Relaxed structures: amorphous SiO2/HfO2 with an oxide layer of 75% Tc and 25% In

Each slab has the added oxide between SiO2 below and HfO2 above. Learned potentials melted, quenched and relaxed it. DFT then relaxed only its middle, for up to 12 steps.

A slab (Hf24In2O120Si24Tc6), relaxed in r2SCAN:
176
Lattice="10.5 0 0 0 10.5 0 0 0 31" pbc="T T F"
O 4.976 3.59 5.014
O 7.311 4.863 5.066
O 5.118 6.359 5.074
O 6.064 8.851 5.126
O 5.819 0.955 5.215
O 8.28 0.032 5.347
O 8.697 2.614 5.32
O 0.345 1.408 5.393
O 3.318 1.573 5.492
Si 5.746 4.946 5.53
O 3.46 8.271 5.729
Si 4.845 2.131 5.766
O 9.864 5.05 5.823
Si 5.002 7.804 5.804
Si 6.719 10.214 5.751
Si 9.296 1.217 5.896
Si 8.514 4.124 5.878
Si 1.825 1.175 6.07
O 1.703 10.051 6.076
O 1.164 7.209 6.281
Si 2.095 8.552 6.556
Si 0.31 5.913 6.855
O 5.679 4.941 7.163
O 5.481 2.404 7.276
O 1.847 2.175 7.358
O 7.958 3.794 7.374
O 5.318 7.782 7.404
O 6.62 9.999 7.388
O 9.252 0.925 7.526
O 1.253 4.799 7.588
Si 6.4 3.652 7.847
O 9.771 6.56 7.881
O 2.117 8.838 8.154
Si 1.799 3.466 8.337
Si 5.643 9.071 8.337
O 8.858 8.914 8.555
O 4.357 10.012 8.655
Si 8.9 0.024 8.839
O 3.232 3.908 9.033
Si 9.399 7.488 9.117
Si 2.888 9.721 9.291
O 6.538 3.637 9.421
O 0.905 2.881 9.582
O 7.585 0.541 9.683
O 6.071 8.452 9.774
O 10.105 0.147 9.922
O 2.397 0.669 9.862
O 8.276 6.651 9.921
O 0.16 7.677 10.124
O 2.876 8.648 10.473
Si 3.475 4.268 10.629
Si 1.694 1.93 10.671
O 3.077 5.846 10.804
Si 6.46 3.737 11.018
Si 7.248 0.738 11.28
O 4.952 4.224 11.286
O 2.699 3.022 11.374
Si 3.087 7.358 11.422
Si 5.949 8.468 11.405
Si 8.098 6.356 11.504
Si 10.118 0.183 11.55
O 6.671 2.224 11.579
O 7.501 4.839 11.64
O 0.776 1.279 11.844
Si 0.218 7.702 11.757
O 6.228 10.05 11.785
O 7.093 7.511 12.043
O 4.572 7.787 11.991
O 8.656 0.626 12.084
O 9.554 6.637 12.229
O 10.409 9.234 12.206
O 1.704 7.346 12.306
O 10.313 3.46 13.514
O 3.25 6.06 14.163
O 7.104 2.271 14.82
O 8.406 5.029 14.753
Tc 9.943 4.347 14.894
O 0.593 5.562 15.118
O 2.557 8.865 15.372
Tc 4.004 6.166 15.645
O 5.143 7.388 15.584
O 6.326 10.333 15.767
O 4.838 4.648 15.949
O 4.694 2.015 15.99
Tc 6.351 1.472 16.08
O 9.984 3.29 16.372
O 9.235 6.959 16.82
O 9.379 9.465 16.85
O 2.529 0.647 16.969
O 8.186 1.456 16.999
O 2.86 6.408 16.969
Tc 2.65 9.406 16.951
O 4.138 8.992 17.605
Hf 4.513 3.463 17.669
O 2.515 3.63 17.734
O 8.023 4.673 17.842
O 10.412 1.247 17.906
O 1.342 8.751 17.942
Tc 8.947 0.105 17.961
O 6.125 2.155 17.954
Hf 9.433 3.158 18.316
Tc 8.796 6.259 18.253
O 10.362 5.09 18.425
O 7.371 9.974 18.601
In 1.978 1.792 18.703
O 5.098 4.992 18.693
In 1.929 5.402 18.706
O 7.25 7.055 18.659
O 4.046 2.431 19.481
O 9.828 7.328 19.529
O 0.503 3.022 19.624
O 9.793 9.999 19.595
O 8.385 1.824 19.671
O 2.043 0.084 19.885
O 2.116 7.069 19.949
O 4.935 7.294 19.926
O 4.92 10.469 19.896
Hf 6.288 1.606 19.993
Hf 1.034 8.801 20.065
Hf 6.289 5.598 20.169
Hf 6.191 8.878 20.191
O 8.304 5.305 20.339
O 6.152 3.537 20.599
O 2.523 4.601 20.758
O 7.219 0.006 21.142
O 7.309 7.515 21.199
Hf 4.143 3.457 21.313
Hf 3.506 0.191 21.398
Hf 9.136 0.266 21.369
Hf 9.151 6.779 21.403
Hf 3.614 7.209 21.4
Hf 0.944 3.464 21.479
O 2.411 8.883 21.624
O 2.513 2.099 21.658
O 4.92 5.44 21.82
O 10.125 8.826 21.77
O 5.059 1.645 21.891
O 10.276 1.802 21.948
O 0.007 5.273 21.945
O 4.923 8.844 21.906
O 3.769 0.059 23.553
O 9.017 0.058 23.552
O 9.02 3.546 23.56
O 3.769 3.55 23.561
O 3.771 7.043 23.556
O 9.019 7.048 23.556
O 1.042 0.049 23.749
O 6.295 3.545 23.75
O 6.291 0.044 23.753
O 1.044 3.548 23.759
O 1.042 7.045 23.753
O 6.293 7.041 23.756
Hf 5.176 1.795 24.042
Hf 10.426 1.798 24.044
Hf 5.176 5.291 24.047
Hf 10.428 5.295 24.047
Hf 5.182 8.793 24.043
Hf 10.429 8.798 24.04
Hf 2.513 0.05 25.137
Hf 7.764 0.047 25.138
Hf 2.513 3.546 25.147
Hf 7.759 3.542 25.142
Hf 2.514 7.045 25.138
Hf 7.764 7.042 25.141
O 3.802 1.798 25.515
O 9.051 1.794 25.517
O 3.804 5.297 25.519
O 9.052 5.297 25.515
O 3.806 8.799 25.508
O 9.056 8.799 25.509
O 1.36 1.795 25.571
O 6.609 1.795 25.567
O 1.363 5.299 25.573
O 6.612 5.29 25.572
O 1.367 8.798 25.561
O 6.617 8.793 25.568

A slab (Hf24In2O120Si24Tc6), relaxed in r2SCAN:
176
Lattice="10.5 0 0 0 10.5 0 0 0 33" pbc="T T F"
O 4.485 0.013 5.492
O 4.401 7.62 5.555
O 4.502 2.638 6.039
O 2.312 8.982 6.133
Si 3.951 9.093 6.091
O 3.802 5.15 6.234
Si 5.057 1.201 6.489
O 6.688 1.162 6.654
Si 4.222 6.594 6.836
O 2.048 3.235 6.867
Si 3.596 3.694 6.883
O 0.42 6.954 7.269
Si 1.615 8.083 7.342
O 8.996 0.065 7.541
O 10.227 4.294 7.492
O 5.656 6.439 7.578
O 4.698 9.013 7.555
O 8.428 6.353 7.768
O 2.917 7.122 7.75
Si 7.608 0.792 7.97
O 4.47 0.941 8.007
Si 0.862 3.185 7.967
Si 9.959 5.845 8.008
O 0.477 1.61 8.15
O 0.916 9.347 8.143
Si 10.395 0.1 8.404
O 4.059 3.789 8.43
Si 6.963 6.134 8.47
Si 5.059 10.08 8.703
O 8.03 2.126 8.842
O 6.933 4.547 8.761
O 6.671 10.283 8.869
O 1.39 3.783 9.394
O 10.26 5.834 9.611
Si 7.163 3.238 9.667
O 6.873 7.136 9.742
O 5.771 2.464 9.911
Si 4.317 3.176 9.9
O 4.344 9.591 10.035
O 9.999 10.415 9.973
Si 0.677 4.778 10.438
O 3.335 2.052 10.552
O 4.433 4.4 10.983
O 7.664 3.8 11.098
Si 7.218 7.679 11.229
O 1.759 5.577 11.329
O 8.524 8.631 11.255
Si 9.874 9.522 11.318
O 10.299 3.829 11.39
O 0.71 8.598 11.52
Si 4.529 9.307 11.618
O 5.935 8.515 11.824
Si 3.397 1.54 12.104
O 7.519 6.349 12.105
O 3.275 8.456 12.178
O 4.395 0.271 12.31
Si 7.492 4.759 12.406
O 9.877 0.001 12.603
O 1.877 1.266 12.55
Si 4.538 4.223 12.605
Si 1.758 8.464 12.757
Si 1.966 5.591 12.943
O 4.046 2.728 13
Si 10.16 3.703 13
O 6.057 4.444 13.107
O 3.513 5.268 13.298
Si 0.565 0.792 13.421
O 8.736 4.403 13.391
O 10.193 2.215 13.537
O 1.574 7.045 13.514
O 0.98 4.477 13.572
O 1.43 9.658 13.838
O 9.118 7.592 14.93
O 5.89 0.718 15.046
O 0.815 0.922 15.157
O 3.834 7.248 15.304
O 3.51 10.065 15.385
O 0.158 5.304 15.759
O 6.586 6.99 15.816
Tc 1.946 10.259 15.946
Tc 7.999 7.856 16.149
O 7.644 9.53 16.219
O 1.306 8.797 16.442
Tc 6.173 1.007 16.652
O 4.737 5.084 16.773
Tc 3.8 6.556 16.81
O 7.824 1.456 16.984
O 5.273 2.435 17.076
O 2.176 6.168 17.127
Tc 0.432 4.525 17.195
O 9.777 3.256 17.264
O 1.928 3.584 17.432
O 2.194 0.691 17.487
O 8.632 7.336 17.724
O 5.607 10.274 17.777
O 4.294 7.823 17.972
O 7.474 3.928 18.061
O 10.459 5.538 18.528
Hf 5.576 4.086 18.588
Hf 8.479 2.257 18.85
O 6.364 6.077 18.805
Hf 1.893 2.081 18.97
In 8.353 5.673 19.083
O 10.455 1.581 19.221
O 4.017 5.498 19.213
O 6.512 1.972 19.579
O 3.756 2.969 19.675
Hf 5.093 7.177 19.814
In 6.459 10.396 19.773
O 8.529 0.279 19.965
O 8.945 3.761 20.092
O 1.292 3.767 20.173
O 2.135 6.635 20.401
O 9.862 7.48 20.542
O 6.668 8.482 20.478
O 1.932 1.002 20.643
O 5.974 4.103 20.637
Hf 2.967 4.672 20.639
Hf 10.329 0.281 20.947
O 4.77 0.442 20.908
O 1.256 9.134 20.869
O 3.922 8.457 21.123
O 7.887 6.123 21.171
Hf 5.043 2.406 21.348
Tc 0.903 7.365 21.371
Hf 10.213 3.744 21.597
O 5.19 6.253 21.642
Hf 8.144 7.98 21.842
Hf 3.051 10.212 21.76
O 0.486 5.664 22.14
O 9.847 1.775 22.164
O 3.79 3.966 22.28
Hf 6.853 4.78 22.404
O 9.487 9.434 22.395
O 6.407 2.769 22.794
O 8.829 4.421 22.906
Hf 4.808 7.777 22.881
O 1.227 3.268 22.962
O 1.321 7.819 23.011
O 4.026 1.59 23.146
O 1.482 0.201 23.18
O 6.764 7.927 23.316
O 3.837 9.476 23.512
O 9.178 7.082 23.567
Hf 0.292 1.774 24.067
Hf 2.95 3.5 24.124
O 3.86 6.717 24.136
O 6.403 5.453 24.319
Hf 10.349 5.333 24.38
Hf 10.257 8.773 24.418
Hf 5.668 1.649 24.48
O 6.44 10.203 24.585
O 1.895 5.073 24.73
O 9.989 3.407 25.011
Hf 7.661 7.025 25.046
Hf 2.799 10.482 24.965
O 9.947 0.239 25.107
O 2.046 1.91 25.137
O 4.68 3.534 25.239
O 7.468 2.114 25.302
O 1.513 9.037 25.268
O 0.427 6.948 25.516
Hf 2.518 7.106 25.52
O 8.603 8.704 25.663
O 4.515 0.725 25.788
O 8.725 5.447 25.752
Hf 8.237 0.363 26.223
O 3.635 8.838 26.22
Hf 5.555 9.29 26.202
Hf 5.322 5.247 26.262
Hf 8.361 3.49 26.437
O 6.12 7.318 26.372
O 3.568 5.979 26.764
O 6.707 4.248 27.236
O 8.959 1.834 27.341
O 6.795 10.171 27.392

A slab (Hf24In2O120Si24Tc6), relaxed in r2SCAN:
176
Lattice="10.5 0 0 0 10.5 0 0 0 32" pbc="T T F"
O 0.985 2.749 5.444
O 1.237 5.369 5.57
O 4.037 5.784 5.641
O 2.121 0.061 5.817
O 10.129 0.573 5.818
O 2.299 7.861 5.795
O 9.185 4.072 6.026
Si 0.334 4.105 6.141
O 6.572 4.59 6.129
Si 2.515 6.272 6.118
O 8.583 8.67 6.123
Si 1.067 1.28 6.153
O 7.373 2.01 6.205
O 6.233 7.219 6.189
Si 5.492 5.781 6.455
Si 7.741 3.559 6.657
Si 1.964 9.177 6.692
Si 9.562 9.841 6.731
O 6.373 9.893 6.662
Si 7.108 8.425 6.822
Si 7.122 0.737 7.221
O 0.416 9.106 7.243
O 8.574 0.166 7.748
O 1.441 1.63 7.722
O 0.587 4.054 7.741
O 2.531 6.176 7.736
O 5.068 5.57 8.016
O 2.905 9.26 8.019
O 7.752 3.458 8.313
O 3.155 3.699 8.286
O 7.347 8.009 8.381
O 6.284 1.317 8.477
Si 1.657 3.068 8.458
Si 3.575 5.255 8.57
Si 6.974 2.526 9.366
Si 2.416 9.733 9.551
O 3.075 0.679 9.836
Si 7.544 8.327 9.919
O 8.716 9.442 10.021
O 0.816 9.786 9.978
O 1.591 2.798 10.076
O 5.811 3.377 10.093
O 3.449 5.596 10.119
O 8.086 2.255 10.519
O 6.138 8.908 10.472
O 3.022 8.712 10.641
Si 2.588 1.783 10.928
Si 10.008 9.709 10.948
O 8.004 7.131 10.956
O 6.702 0.623 11.635
O 3.913 2.484 11.552
Si 5.256 3.332 11.602
Si 3.79 5.81 11.659
O 9.675 0.511 11.878
Si 6.206 9.635 11.929
O 4.477 7.204 12.05
O 9.975 8.467 12.036
Si 3.618 8.576 12.125
O 1.914 1.078 12.181
O 4.889 4.776 12.177
Tc 7.96 1.887 12.403
Si 8.512 7.785 12.38
O 2.393 5.728 12.501
O 6.519 2.988 12.624
O 4.704 9.688 12.558
O 9.383 2.814 12.806
O 7.335 8.843 12.798
O 2.432 8.286 13.221
In 0.376 1.253 13.416
Si 2.114 6.77 13.714
O 8.736 6.825 13.652
O 7.883 0.956 13.802
O 0.707 6.47 14.383
O 3.798 3.611 14.519
O 3.237 6.387 14.887
Si 9.756 7.036 14.897
O 5.824 5.317 15.235
O 0.558 1.509 15.347
Tc 4.21 4.948 15.428
O 9.941 8.462 15.548
O 9.263 5.967 16.073
O 2.007 9.828 16.09
O 6.19 2.698 16.201
O 7.206 8.101 16.329
Si 1.418 0.765 16.503
O 8.025 0.664 16.647
O 9.359 3.407 16.764
O 2.529 1.835 17.052
O 3.777 4.643 17.073
In 0.717 8.653 17.17
Tc 6.8 1.587 17.328
Tc 9.829 4.874 17.41
O 4.774 7.495 17.427
O 1.077 4.706 17.526
Tc 6.446 7.419 17.662
O 0.476 0.404 17.847
O 5.565 0.549 17.813
O 6.872 5.79 17.771
Hf 2.475 3.303 18.27
O 0.037 7.025 18.322
O 7.442 2.447 18.808
O 9.077 4.875 18.899
O 7.027 8.244 19.193
O 1.584 8.905 19.171
O 4.021 3.264 19.374
O 1.106 2.626 19.6
O 4.185 8.747 19.704
Hf 1.083 0.234 19.801
Hf 0.556 7.383 20.181
O 2.776 0.922 20.53
O 5.92 1.056 20.728
O 9.463 1.285 20.687
O 2.638 6.731 20.72
Hf 7.558 2.36 20.795
O 0.654 5.269 20.813
O 5.549 6.483 20.848
O 9.159 7.005 20.914
Hf 4.202 2.24 21.056
Hf 7.255 7.683 21.125
O 0.128 9.395 21.144
Tc 3.906 8.01 21.165
Hf 0.212 2.946 21.368
O 6.135 3.57 21.453
O 8.888 3.797 21.503
O 5.505 8.665 22
O 2.936 9.069 22.012
O 3.675 4.055 22.081
O 7.835 9.362 22.075
Hf 9.501 0.051 22.354
Hf 5.509 5.204 22.369
Hf 2.173 5.411 22.396
Hf 9.546 5.559 22.368
Hf 6.014 0.071 22.474
O 7.491 6.264 22.726
O 7.679 1.337 22.751
O 0.438 1.455 22.763
O 4.426 1.298 22.872
O 0.66 4.122 22.93
O 3.973 6.579 22.878
O 0.629 6.8 22.882
O 2.36 0.165 24.515
O 5.869 0.168 24.512
O 9.37 0.168 24.508
O 2.358 5.417 24.516
O 5.867 5.422 24.512
O 9.365 5.421 24.519
O 2.363 2.689 24.715
O 5.866 2.693 24.705
O 9.364 2.695 24.706
O 2.373 7.942 24.711
O 5.872 7.945 24.703
O 9.375 7.943 24.711
Hf 0.612 1.575 24.998
Hf 4.115 1.577 25
Hf 7.617 1.577 24.994
Hf 0.622 6.825 25.005
Hf 4.122 6.828 24.998
Hf 7.622 6.828 24.999
Hf 2.364 4.16 26.1
Hf 5.867 4.162 26.094
Hf 9.364 4.161 26.1
Hf 2.373 9.411 26.1
Hf 5.875 9.41 26.095
Hf 9.375 9.413 26.096
O 0.616 0.199 26.469
O 4.118 0.202 26.468
O 7.626 0.202 26.463
O 0.61 3.008 26.526
O 4.118 3.012 26.525
O 7.614 3.011 26.522
O 0.616 5.45 26.477
O 4.114 5.452 26.466
O 7.613 5.454 26.472
O 0.626 8.258 26.532
O 4.128 8.26 26.526
O 7.621 8.261 26.524

A slab (Hf24In2O120Si24Tc6), relaxed in r2SCAN:
176
Lattice="10.5 0 0 0 10.5 0 0 0 32" pbc="T T F"
O 3.092 10.142 5.448
O 5.09 1.649 5.466
O 2.459 2.173 5.481
O 7.808 2.2 5.731
O 2.63 7.328 5.755
Si 3.602 1.123 5.951
O 10.441 2.784 6.045
O 6.095 4.151 5.992
O 2.141 4.635 6.139
O 9.418 0.23 6.209
Si 6.279 2.517 6.182
O 0.182 6.115 6.201
Si 3.26 8.761 6.298
Si 1.507 3.139 6.378
Si 9.194 1.832 6.507
Si 1.749 6.162 6.531
O 4.846 8.746 6.522
O 8.343 5.433 6.638
O 9.32 8.074 6.765
O 6.265 6.781 6.938
Si 6.777 5.261 6.982
Si 9.443 6.507 7.137
O 7.219 9.412 7.061
Si 8.832 9.543 7.162
Si 6.088 8.315 7.428
O 3.617 1.126 7.582
O 6.202 2.205 7.781
O 2.619 8.9 7.776
O 1.699 2.822 7.973
O 8.988 1.961 8.132
O 1.749 6.509 8.139
O 6.53 4.688 8.482
Si 3.077 2.262 8.609
O 4.138 3.494 8.709
O 9.324 9.931 8.66
O 9.465 6.393 8.768
Si 5.746 3.326 8.859
Si 2.61 7.685 8.851
O 5.972 8.357 9.061
O 3.969 6.852 9.164
Si 9.19 0.888 9.349
O 2.893 1.646 10.072
Si 5.19 7.363 10.066
O 2.26 8.52 10.182
O 0.016 1.095 10.262
O 7.931 0.891 10.368
O 6.04 2.872 10.357
Si 9.301 6.644 10.388
O 5.946 6.063 10.579
O 8.338 7.944 10.675
O 8.45 5.396 11.077
O 0.158 6.961 11.291
O 4.62 8.174 11.343
Si 3.143 8.813 11.515
Si 3.042 1.417 11.658
Si 6.961 5.626 11.749
Si 0.246 0.696 11.83
Si 5.771 2.861 11.942
O 3.434 10.357 11.891
Si 7.825 0.711 11.98
O 0.582 9.629 12.04
O 4.208 2.422 12.235
Si 7.915 8.243 12.235
O 1.547 1.571 12.322
O 7.272 9.717 12.321
O 6.285 4.325 12.471
O 9.322 1.002 12.573
O 6.745 1.744 12.59
Si 0.458 8.043 12.555
O 2.285 7.977 12.63
O 7.059 6.94 12.721
O 9.309 8.238 13.053
O 0.641 7.513 14.222
In 2.583 7.727 14.809
O 4.526 7.704 14.963
O 7.456 8.414 15.03
O 9.919 10.392 15.046
In 9.387 8.067 15.28
O 5.689 0.299 15.501
O 2.033 9.76 15.61
O 8.005 1.917 15.918
Hf 5.827 8.787 15.91
Tc 0.624 0.046 16.247
O 9.199 6.126 16.227
O 0.986 1.745 16.29
O 5.533 3.028 16.349
Tc 6.44 1.619 16.466
O 2.395 6.224 16.478
O 10.299 8.949 17.05
O 4.939 5.55 17.331
O 3.981 9.124 17.285
O 0.337 4.191 17.494
Tc 3.329 5.522 17.767
Tc 9.84 5.575 17.756
O 6.515 8.547 17.762
O 6.485 1.024 18.073
O 3.266 1.186 18.055
O 2.815 3.91 18.092
O 0.656 0.324 18.151
O 0.298 6.833 18.439
Hf 1.091 2.345 18.547
Tc 3.614 10.114 18.63
O 8.576 5.187 18.781
O 8.775 10.417 19.142
O 9.8 2.473 19.212
O 3.16 6.467 19.216
Hf 10.351 9.069 19.305
O 2.275 9.4 19.399
Hf 7.097 9.373 19.385
O 8.661 7.968 19.683
O 4.947 10.113 19.706
O 1.84 1.864 20.25
O 5.006 3.173 20.415
O 6.56 5.348 20.648
Hf 9.133 1.342 20.688
O 0.845 7.857 20.754
O 6.425 8.276 20.93
O 1.353 4.851 20.959
O 7.185 1.178 21.145
O 10.419 10.261 21.065
Hf 2.3 6.572 21.256
Tc 5.497 4.332 21.519
Hf 8.054 6.928 21.457
O 4.087 5.204 21.924
O 9.112 5.356 21.894
O 10.139 2.481 22.007
O 3.669 7.855 21.955
O 3.819 1.121 22.12
Hf 1.792 1.446 22.183
Hf 5.674 1.273 22.544
Hf 0.217 4.387 22.483
O 8.949 8.305 22.47
Hf 0.336 8.604 22.61
Hf 5.415 8.227 22.669
O 6.29 3.335 22.809
O 1.284 6.686 23.017
O 6.644 6.692 23.014
O 1.818 3.159 23.149
O 6.283 10.022 23.121
O 1.528 10.148 23.12
O 0.212 1.382 24.749
O 0.207 4.878 24.75
O 5.461 1.377 24.761
O 5.457 4.872 24.763
O 0.209 8.38 24.751
O 5.458 8.368 24.762
O 2.741 1.377 24.945
O 2.737 4.881 24.947
O 2.738 8.379 24.947
O 7.989 1.375 24.955
O 7.984 4.872 24.963
O 7.987 8.374 24.958
Hf 1.623 3.128 25.228
Hf 6.872 3.122 25.25
Hf 1.622 6.629 25.231
Hf 6.872 6.623 25.249
Hf 1.623 10.129 25.231
Hf 6.875 10.124 25.245
Hf 4.207 1.375 26.342
Hf 9.464 1.376 26.34
Hf 4.205 4.876 26.343
Hf 9.464 4.873 26.341
Hf 4.206 8.375 26.343
Hf 9.462 8.375 26.341
O 0.26 3.128 26.707
O 5.502 3.122 26.722
O 0.258 6.626 26.708
O 5.503 6.621 26.722
O 0.258 10.131 26.706
O 5.502 10.125 26.712
O 3.06 3.128 26.758
O 8.317 3.122 26.775
O 3.06 6.63 26.762
O 8.318 6.626 26.771
O 3.059 10.127 26.765
O 8.316 10.127 26.771

A slab (Hf24In2O120Si24Tc6), relaxed in r2SCAN:
176
Lattice="10.5 0 0 0 10.5 0 0 0 32" pbc="T T F"
O 4.387 8.602 5.396
O 2.157 7.042 5.536
O 7.006 9.18 5.561
O 1.742 9.541 5.614
O 4.971 0.527 5.806
O 9.665 8.575 5.823
Si 2.89 8.423 5.971
Si 5.517 9.542 6.112
O 10.315 5.756 6.215
O 10.125 0.453 6.343
O 5.868 2.868 6.25
O 2.182 4.626 6.275
O 7.888 6.806 6.319
O 8.047 4.34 6.42
Si 8.16 8.385 6.394
Si 0.329 9.527 6.433
Si 1.388 6 6.513
O 3.144 2.26 6.559
Si 4.702 1.822 6.717
O 0.4 2.81 6.734
Si 8.85 5.644 6.884
Si 1.938 3.24 7.038
Si 7.188 3.207 7.142
Si 9.874 1.693 7.315
O 8.286 2.009 7.298
O 3.113 8.473 7.588
O 5.635 9.435 7.726
O 1.496 6.551 8.044
O 8.072 8.752 7.989
O 0.643 9.047 7.971
O 4.987 1.571 8.31
O 8.966 5.626 8.508
Si 1.843 8.073 8.512
O 1.97 3.516 8.623
O 6.578 3.609 8.612
O 10.328 1.296 8.8
Si 6.776 9.222 8.853
Si 5.566 2.629 9.415
O 7.309 0.05 9.592
O 4.287 3.45 9.93
Si 2.709 3.186 9.997
Si 8.444 5.69 10.046
O 5.991 8.399 9.967
O 2.024 8.008 10.095
Si 0.68 1.175 10.209
O 2.245 1.661 10.197
O 6.848 6.075 10.353
O 6.263 2.039 10.749
O 8.54 4.268 10.836
O 9.535 6.657 10.802
O 0.97 10.173 10.762
Si 7.009 0.636 11.068
O 3.83 9.416 11.074
O 2.188 4.09 11.22
Si 2.225 9.181 11.225
O 10.428 2.069 11.331
Si 5.319 8.87 11.37
O 4.25 5.668 11.616
Si 5.89 6.059 11.711
O 8.371 0.683 11.881
O 6.079 10.161 11.948
Si 2.718 5.323 12.088
O 1.396 6.259 12.247
Si 10.241 6.567 12.291
O 5.66 7.572 12.297
Si 8.289 4.398 12.45
Si 9.42 1.701 12.561
O 6.775 5.059 12.683
O 2.028 8.952 12.782
O 9.486 5.323 13.038
O 8.53 2.951 13.1
O 9.864 7.861 13.129
In 0.284 9.55 13.599
O 10.196 0.962 13.744
O 3.01 4.795 13.68
O 6.491 1.381 14.84
O 2.776 0.657 15.057
Tc 2.484 5.097 15.373
O 0.956 4.473 15.611
O 2.403 6.737 15.657
O 0.612 9.642 15.729
O 5.221 9.628 15.741
Tc 5.91 0.588 16.2
Tc 1.792 0.27 16.356
O 3.58 4.366 16.522
O 4.74 1.56 16.954
O 1.201 1.825 17.009
O 7.285 0.247 17.353
O 10.248 6.468 17.415
O 2.709 9.991 17.528
O 7.451 6.026 17.981
O 10.325 0.074 18.324
O 10.124 3.889 18.41
O 6.064 8.359 18.514
In 3.667 3.928 18.641
O 1.956 5.357 18.618
Tc 0.234 5.493 18.661
Hf 8.491 10.244 18.846
Hf 0.353 1.849 18.966
Tc 6.424 6.803 19.049
O 4.952 5.911 19.064
O 8.877 8.311 19.092
O 5.36 3.067 19.232
O 2.171 2.716 19.455
O 1.81 7.768 19.457
O 8.893 1.764 19.671
O 10.153 6.146 20.199
O 7.13 6.879 20.732
O 3.018 9.708 20.832
O 7.881 9.78 20.815
O 0.758 1.132 20.87
Hf 8.988 8.025 21.039
Tc 2.227 8.135 21.023
Hf 5.475 3.068 21.141
O 7.278 4.197 21.104
O 3.658 4.289 21.084
O 3.705 7.215 21.247
O 0.16 3.691 21.262
O 0.375 8.819 21.279
Hf 8.731 2.749 21.447
Hf 2.11 2.695 21.538
O 4.01 1.713 21.639
O 6.866 1.718 21.747
O 1.655 6.599 22.224
O 9.004 6.515 22.503
Hf 0.334 0.018 22.568
Hf 7.385 0.014 22.622
Hf 0.146 5.246 22.593
Hf 7.154 5.535 22.641
Hf 3.779 5.582 22.638
Hf 3.645 0.055 22.671
O 9.17 1.237 22.703
O 5.5 6.565 22.876
O 1.94 1.271 23.034
O 5.497 9.751 22.988
O 8.921 4.048 23.136
O 1.99 4.134 23.095
O 5.428 4.071 23.053
O 2.09 9.197 23.081
O 8.987 9.211 23.052
O 0.236 5.217 24.74
O 3.736 5.217 24.741
O 7.238 5.214 24.74
O 0.244 10.468 24.736
O 3.743 10.463 24.736
O 7.238 10.466 24.739
O 0.237 2.691 24.934
O 3.739 2.689 24.927
O 7.235 2.689 24.931
O 0.233 7.94 24.934
O 3.737 7.938 24.937
O 7.241 7.936 24.928
Hf 1.988 3.807 25.22
Hf 5.486 3.808 25.222
Hf 8.985 3.806 25.222
Hf 1.986 9.054 25.219
Hf 5.49 9.054 25.221
Hf 8.987 9.056 25.219
Hf 0.239 1.219 26.32
Hf 3.74 1.219 26.318
Hf 7.236 1.221 26.322
Hf 0.232 6.469 26.325
Hf 3.734 6.468 26.327
Hf 7.237 6.47 26.324
O 1.991 2.365 26.743
O 5.485 2.369 26.75
O 8.985 2.369 26.749
O 1.985 5.173 26.696
O 5.484 5.176 26.697
O 8.985 5.176 26.695
O 1.981 7.615 26.749
O 5.49 7.617 26.748
O 1.991 10.423 26.691
O 5.491 10.426 26.693
O 8.991 10.429 26.688
O 8.983 7.621 26.755
